Relaxed structures: In0.25Ga0.75P/MgS0.6875Se0.3125 on GaAs(110)

Each layer is strained to the substrate's lattice, and an alloy is one quasirandom cell.

A superlattice of the two layers (Ga24In8Mg32P32S22Se10), relaxed in r2SCAN:
128
Lattice="7.9917 0 0 0 11.302 0 0 0 32.0008" pbc="T T T"
P 2.101 9.934 0.834
P 2.003 4.441 0.917
P 5.993 4.393 0.879
Ga 7.972 5.685 1.043
P 5.889 9.846 1.009
In 7.975 11.242 1.043
Ga 4.009 11.256 1.036
Ga 4.021 5.67 1.104
P 3.996 1.362 2.93
In 2.015 2.942 2.95
In 5.978 2.94 2.944
P 7.898 7.125 2.94
In 2.013 8.565 2.947
P 0.001 1.442 3.039
P 4.089 7.104 2.989
Ga 5.975 8.558 2.993
Ga 4.008 0.076 4.932
Ga 4.01 5.773 4.948
Ga 7.977 5.783 4.927
P 5.995 9.987 4.931
Ga 7.978 0.088 4.959
P 5.983 4.438 4.989
P 2.008 4.461 4.978
P 1.995 10.067 4.998
P 4.009 1.559 6.824
P 7.983 1.644 6.761
Ga 2.011 2.972 6.824
Ga 5.982 2.961 6.824
P 0 7.227 6.825
P 3.994 7.203 6.827
Ga 2.014 8.563 6.824
Ga 5.976 8.551 6.828
Ga 4.012 0.064 8.714
In 7.972 0.065 8.743
P 1.996 4.44 8.702
P 5.991 4.414 8.693
Ga 4.01 5.771 8.733
Ga 7.973 5.777 8.721
P 2.094 9.977 8.693
P 5.898 9.895 8.769
P 3.997 1.355 10.701
P 4.087 7.063 10.738
P 7.896 7.099 10.709
Ga 5.972 8.533 10.731
P 7.989 1.442 10.841
In 2.018 2.941 10.754
In 5.971 2.948 10.772
In 2.014 8.539 10.771
Ga 4.009 0.084 12.698
Ga 4.007 5.789 12.737
Ga 7.977 5.797 12.706
P 5.993 9.993 12.656
Ga 7.974 0.089 12.754
P 5.989 4.447 12.827
P 1.999 4.473 12.781
P 1.995 10.082 12.801
Ga 1.994 2.859 14.507
Ga 1.997 8.513 14.548
Ga 5.993 8.474 14.461
P 0.001 1.549 14.618
P 3.994 1.55 14.571
Ga 5.996 2.845 14.557
P 0.006 7.201 14.601
P 3.988 7.21 14.607
S 1.998 4.123 16.545
Mg 0 5.575 16.544
Mg 3.994 5.567 16.521
Mg 0.07 0.003 16.593
Mg 3.926 0.022 16.587
S 5.992 4.13 16.573
S 2 9.784 16.582
Se 5.991 9.809 16.556
Mg 1.998 8.291 18.534
S 0.009 1.373 18.609
S 3.985 1.364 18.644
Mg 5.993 2.748 18.608
Mg 1.997 2.768 18.604
S 0.012 6.87 18.628
S 3.983 6.874 18.582
Mg 5.992 8.242 18.578
S 1.994 4.126 20.634
S 5.998 4.126 20.637
Mg 3.991 5.504 20.585
Se 2.007 9.756 20.619
Se 5.983 9.764 20.613
Mg 0.004 11.283 20.59
Mg 3.989 0.029 20.688
Mg 0.006 5.54 20.681
Se 0.008 1.354 22.718
S 3.987 1.357 22.748
Mg 2.056 2.836 22.708
Mg 5.935 2.818 22.71
S 0.015 6.884 22.739
Se 3.981 6.885 22.716
Mg 6.055 8.33 22.705
Mg 1.937 8.385 22.758
S 1.995 4.125 24.782
S 5.998 4.123 24.772
Mg 3.999 5.492 24.832
Mg 7.991 5.529 24.783
S 2.005 9.777 24.761
Se 5.987 9.771 24.789
Mg 0.059 11.229 24.818
Mg 3.938 11.278 24.785
Mg 1.998 8.309 26.714
S 3.988 1.344 26.834
S 0.01 1.363 26.778
Mg 5.994 2.737 26.777
Mg 1.999 2.756 26.803
S 0.016 6.878 26.833
S 3.984 6.898 26.809
Mg 5.997 8.26 26.825
S 2.002 4.114 28.826
S 5.994 4.125 28.785
Mg 3.993 5.491 28.79
Se 2.007 9.765 28.782
Mg 0.003 11.281 28.765
Mg 3.994 0.026 28.914
Mg 0.007 5.525 28.895
Se 5.988 9.767 28.867
Se 0.001 1.438 30.85
Mg 2.094 2.886 30.944
Mg 5.91 2.88 30.891
Se 3.999 6.891 30.932
Mg 1.951 8.386 30.911
S 4.011 1.326 31.027
S 7.99 6.908 30.971
Mg 6.043 8.389 30.997
